Relaxed structures from a DFT study of the reaction H* → H(g) (desorption of a radical) at a surface As adatom on otherwise clean GaAs(111)B-2×2

They can include metastable forms and reference structures, such as a clean host or a free molecule. Learned potentials proposed many of the starting structures, and made any amorphous part.

A slab (As48Ga36H19, net moment 1 μB), relaxed in r2SCAN+rVV10 with the first 45 atoms held:
103
Lattice="13.834 0 0 6.917 11.9806 0 0 0 27.5" pbc="T T F"
H 3.171 0.087 6
H 5.406 1.204 6
H 12.173 2.704 6
H 10.088 4.08 6
H 12.323 5.197 6
H 5.256 6.697 6
H 17.005 8.073 6
H 5.406 9.191 6
H 12.173 10.691 6
As 4.611 0 6.51
As 11.528 3.994 6.51
As 4.611 7.987 6.51
H 11.528 0 7.4
H 1.153 1.997 7.4
H 8.07 1.997 7.4
H 4.611 3.994 7.4
H 8.07 5.99 7.4
H 14.987 5.99 7.4
H 11.528 7.987 7.4
H 8.07 9.984 7.4
H 14.987 9.984 7.4
Ga 4.611 0 8.97
Ga 11.528 0 8.97
Ga 1.153 1.997 8.97
Ga 8.07 1.997 8.97
Ga 4.611 3.994 8.97
Ga 11.528 3.994 8.97
Ga 8.07 5.99 8.97
Ga 14.987 5.99 8.97
Ga 4.611 7.987 8.97
Ga 11.528 7.987 8.97
Ga 8.07 9.984 8.97
Ga 14.987 9.984 8.97
As 0 0 9.785
As 6.917 0 9.785
As 3.458 1.997 9.785
As 10.375 1.997 9.785
As 6.917 3.994 9.785
As 13.834 3.994 9.785
As 3.459 5.99 9.785
As 10.376 5.99 9.785
As 6.917 7.987 9.785
As 13.834 7.987 9.785
As 10.376 9.984 9.785
As 17.293 9.984 9.785
Ga 13.771 0.007 12.203
Ga 3.489 2.018 12.218
Ga 10.411 1.989 12.234
Ga 6.881 3.996 12.209
Ga 3.511 5.963 12.229
Ga 10.407 5.995 12.231
Ga 13.787 7.992 12.192
Ga 10.418 9.971 12.216
Ga 17.34 9.994 12.217
Ga 6.897 0.002 12.264
Ga 13.813 3.992 12.27
Ga 6.894 7.987 12.269
As 2.291 0.001 12.831
As 16.138 7.979 12.831
As 9.214 3.989 12.926
As 9.234 7.994 13.045
As 16.153 11.97 13.047
As 5.761 2.006 13.105
As 2.312 3.992 13.08
As 12.69 6.005 13.102
As 5.77 9.991 13.131
As 12.689 9.979 13.116
As 12.679 1.998 13.151
As 5.783 5.98 13.15
Ga 16.138 7.966 15.187
Ga 9.203 11.971 15.187
Ga 9.191 3.94 15.323
Ga 9.402 7.99 15.526
Ga 16.308 11.944 15.544
Ga 12.588 1.844 15.648
Ga 5.648 2.126 15.587
Ga 2.486 3.988 15.582
Ga 5.677 5.836 15.647
Ga 12.59 6.147 15.567
Ga 12.588 9.824 15.591
Ga 19.502 10.138 15.614
As 8.045 1.946 16.114
As 1.196 1.918 16.189
As 11.46 4.027 16.227
As 8.133 5.955 16.211
As 15.022 6.049 16.173
As 18.352 7.985 16.195
As 15.024 9.887 16.161
As 8.104 10.043 16.17
As 11.424 11.963 16.17
As 11.513 7.985 16.726
As 4.604 3.971 16.761
As 18.409 11.971 16.758
As 1.595 1.221 18.503
As 15.403 6.736 18.491
As 17.553 7.983 18.507
As 15.402 9.222 18.485
As 8.509 10.713 18.49
As 10.659 11.955 18.492
As 10.95 4.515 18.574
As 8.81 5.783 18.561
As 8.812 3.35 18.889
H 8.915 3.527 20.409
